Relaxed structures: Pnma Bi2S3(100) on F-43m ZnS(110)

1 cell of Bi2S3(100) on 2 of ZnS(110), with [010] along [1-10]; the film is strained by −3.2% and −4.7% in the plane and +4.5% along its normal. The learned potential PET-MAD placed the film on the substrate, for up to three pairs of terminations. DFT then relaxed up to 6 Å on each side of the interface, with the rest of the substrate held and the rest of the film rigid, and the same atoms of each slab alone.

The interface (16 Bi, 44 S and 20 Zn atoms), relaxed in r2SCAN+rVV10:
80
Lattice="3.7975 0 0 0 10.7409 0 0 0 56" pbc="T T F"
S 3.796 4.121 6.652
S 3.796 9.491 6.652
Zn 1.896 3.067 7.218
Zn 1.896 8.438 7.218
Zn 0.002 5.366 8.593
Zn 0.002 10.737 8.593
S 1.9 1.343 8.694
S 1.9 6.714 8.694
Zn 1.9 2.696 10.6
S 0.001 4.047 10.551
Zn 1.9 8.066 10.6
S 0.001 9.418 10.551
Zn 0 0 12.471
S 1.899 1.343 12.471
Zn 0 5.37 12.471
S 1.899 6.713 12.471
Zn 1.899 2.685 14.37
S 0 4.028 14.37
Zn 1.899 8.056 14.37
S 0 9.398 14.37
Zn 0 0 16.269
S 1.899 1.343 16.269
Zn 0 5.37 16.269
S 1.899 6.713 16.269
Zn 1.899 2.685 18.167
S 0 4.028 18.167
Zn 1.899 8.056 18.167
S 0 9.398 18.167
Zn 3.795 0.036 20.02
S 1.896 6.693 20.044
S 1.896 1.381 20.103
Zn 3.795 5.347 20.089
S 3.792 9.381 21.884
Zn 1.894 2.733 22.035
S 3.792 4.046 22.038
Zn 1.893 7.999 21.97
Zn 3.792 0.272 23.409
Zn 3.788 5.627 23.788
S 1.889 6.859 23.902
S 1.893 1.36 23.992
S 3.762 4.529 26.017
Bi 1.861 2.817 26.818
S 1.856 7.521 27.128
S 3.759 1.033 28.218
Bi 3.755 6.23 28.372
Bi 1.857 9.754 29.051
S 1.859 3.935 29.206
S 3.757 8.307 30.293
Bi 3.761 2.26 30.62
S 1.86 0.407 31.308
S 3.744 5.686 32.154
Bi 1.845 7.493 32.782
S 1.843 2.942 33.185
S 3.746 9.203 34.197
Bi 3.74 4.303 34.48
Bi 1.846 0.57 34.917
S 1.843 6.398 35.212
S 3.747 1.925 36.212
Bi 3.743 8.114 36.629
S 1.844 9.926 37.244
S 3.746 4.537 38.102
Bi 1.847 2.732 38.726
S 1.843 7.308 39.137
S 3.744 1.028 40.139
Bi 3.741 5.94 40.422
Bi 1.846 9.678 40.869
S 1.841 3.838 41.152
S 3.744 8.319 42.158
Bi 3.739 2.118 42.568
S 1.842 0.308 43.2
S 3.751 5.745 44.025
Bi 1.853 7.583 44.692
S 1.85 2.892 45.108
S 3.752 9.33 46.111
Bi 3.748 4.352 46.31
S 1.851 6.404 47.075
Bi 1.853 0.84 47.169
S 3.751 2.166 48.389
Bi 3.752 8.24 48.434
S 1.853 9.859 49.345

The strained slab of Pnma Bi2S3(100) alone (16 Bi and 24 S atoms), relaxed in r2SCAN+rVV10:
40
Lattice="3.7975 0 0 0 10.7409 0 0 0 38.4" pbc="T T F"
S 3.725 4.532 7.528
Bi 1.826 2.911 8.434
S 1.826 7.564 8.484
Bi 3.725 6.242 9.707
S 3.725 1.053 9.8
Bi 1.827 9.745 10.568
S 1.826 3.975 10.76
S 3.725 8.284 11.763
Bi 3.725 2.223 12.183
S 1.827 0.378 12.848
S 3.729 5.7 13.683
Bi 1.829 7.506 14.312
S 1.827 2.955 14.715
S 3.731 9.216 15.726
Bi 3.725 4.316 16.01
Bi 1.831 0.584 16.447
S 1.827 6.411 16.742
S 3.732 1.939 17.742
Bi 3.728 8.128 18.159
S 1.829 9.94 18.774
S 3.731 4.55 19.632
Bi 1.832 2.745 20.255
S 1.827 7.321 20.667
S 3.729 1.041 21.669
Bi 3.726 5.953 21.952
Bi 1.831 9.692 22.398
S 1.825 3.852 22.681
S 3.729 8.333 23.687
Bi 3.723 2.131 24.097
S 1.827 0.322 24.729
S 3.736 5.758 25.555
Bi 1.837 7.596 26.222
S 1.835 2.906 26.637
S 3.737 9.343 27.64
Bi 3.733 4.366 27.839
S 1.836 6.417 28.605
Bi 1.838 0.854 28.699
S 3.736 2.179 29.919
Bi 3.736 8.253 29.963
S 1.838 9.873 30.874
